Relaxed crystal structures

La2Pd6Si (Fm-3m), relaxed in r2SCAN:
{"group": "Fm-3m", "cell": {"a": 8.787}, "sites": [["La", "8c", 0.25, 0.25, 0.25], ["Pd", "24e", 0.2719, 0, 0], ["Si", "4a", 0, 0, 0]]}

Ac2Pd6Si (Fm-3m), relaxed in r2SCAN:
{"group": "Fm-3m", "cell": {"a": 8.926}, "sites": [["Ac", "8c", 0.25, 0.25, 0.25], ["Pd", "24e", 0.2723, 0, 0], ["Si", "4a", 0, 0, 0]]}

Pd4Be3Si (Im-3m), relaxed in r2SCAN:
{"group": "Im-3m", "cell": {"a": 5.746}, "sites": [["Be", "6b", 0, 0.5, 0.5], ["Pd", "8c", 0.25, 0.25, 0.25], ["Si", "2a", 0, 0, 0]]}

Sc4Pd3Si (Im-3m), relaxed in r2SCAN:
{"group": "Im-3m", "cell": {"a": 6.592}, "sites": [["Pd", "6b", 0, 0.5, 0.5], ["Sc", "8c", 0.25, 0.25, 0.25], ["Si", "2a", 0, 0, 0]]}

Pd4Be3Si (Fd-3m), relaxed in r2SCAN:
{"group": "Fd-3m", "origin": 2, "cell": {"a": 11.491}, "sites": [["Si", "16c", 0, 0, 0], ["Be", "16d", 0.5, 0.5, 0.5], ["Be", "32e", 0.2529, 0.2529, 0.2529], ["Pd", "8a", 0.125, 0.125, 0.125], ["Pd", "8b", 0.375, 0.375, 0.375], ["Pd", "48f", 0.3776, 0.125, 0.125]]}

RhPdSi (F-43m), relaxed in r2SCAN:
{"group": "F-43m", "cell": {"a": 5.612}, "sites": [["Si", "4a", 0, 0, 0], ["Pd", "4c", 0.25, 0.25, 0.25], ["Rh", "4d", 0.75, 0.75, 0.75]]}

PdPtSi (I-4m2), relaxed in r2SCAN:
{"group": "I-4m2", "cell": {"a": 3.96, "c": 5.873}, "sites": [["Si", "2a", 0, 0, 0], ["Pd", "2c", 0, 0.5, 0.25], ["Pt", "2d", 0, 0.5, 0.75]]}

IrPdSi (F-43m), relaxed in r2SCAN:
{"group": "F-43m", "cell": {"a": 5.627}, "sites": [["Si", "4a", 0, 0, 0], ["Pd", "4c", 0.25, 0.25, 0.25], ["Ir", "4d", 0.75, 0.75, 0.75]]}

CoPdSi (F-43m), relaxed in PBEsol:
{"group": "F-43m", "cell": {"a": 5.436}, "sites": [["Si", "4a", 0, 0, 0], ["Pd", "4c", 0.25, 0.25, 0.25], ["Co", "4d", 0.75, 0.75, 0.75]]}

Pd2Si (I4/mmm), relaxed in r2SCAN:
{"group": "I4/mmm", "cell": {"a": 3.948, "c": 5.893}, "sites": [["Pd", "4d", 0, 0.5, 0.25], ["Si", "2a", 0, 0, 0]]}

RhPd3Si2 (Pn-3m), relaxed in r2SCAN:
{"group": "Pn-3m", "origin": 1, "cell": {"a": 5.64}, "sites": [["Rh", "2a", 0, 0, 0], ["Si", "4b", 0.25, 0.25, 0.25], ["Pd", "6d", 0, 0.5, 0.5]]}

Pd8AlSi3 (Pm-3m), relaxed in r2SCAN:
{"group": "Pm-3m", "cell": {"a": 5.701}, "sites": [["Al", "1a", 0, 0, 0], ["Si", "3c", 0, 0.5, 0.5], ["Pd", "8g", 0.253, 0.253, 0.253]]}

RuPd7Si4 (P-43m), relaxed in r2SCAN:
{"group": "P-43m", "cell": {"a": 5.665}, "sites": [["Ru", "1a", 0, 0, 0], ["Pd", "1b", 0.5, 0.5, 0.5], ["Pd", "3c", 0, 0.5, 0.5], ["Pd", "3d", 0.5, 0, 0], ["Si", "4e", 0.2411, 0.2411, 0.2411]]}

RhPd3Si2 (P-62m), relaxed in r2SCAN:
{"group": "P-62m", "cell": {"a": 6.336, "c": 7.25}, "sites": [["Rh", "3f", 0.2681, 0, 0], ["Pd", "3g", 0.259, 0, 0.5], ["Pd", "6i", 0.604, 0, 0.2563], ["Si", "2c", "1/3", "2/3", 0], ["Si", "2d", "1/3", "2/3", 0.5], ["Si", "2e", 0, 0, 0.2366]]}

RhPd3Si2 (Pmc21), relaxed in r2SCAN:
{"group": "Pmc2_1", "cell": {"a": 3.83, "b": 7.283, "c": 6.009}, "sites": [["Pd", "2a", 0, 0.0794, 0], ["Pd", "2a", 0, 0.3242, 0.3804], ["Rh", "2b", 0.5, 0.1839, 0.6737], ["Pd", "2b", 0.5, 0.4125, 0.0601], ["Si", "2a", 0, 0.3597, 0.7807], ["Si", "2b", 0.5, 0.1218, 0.286]]}
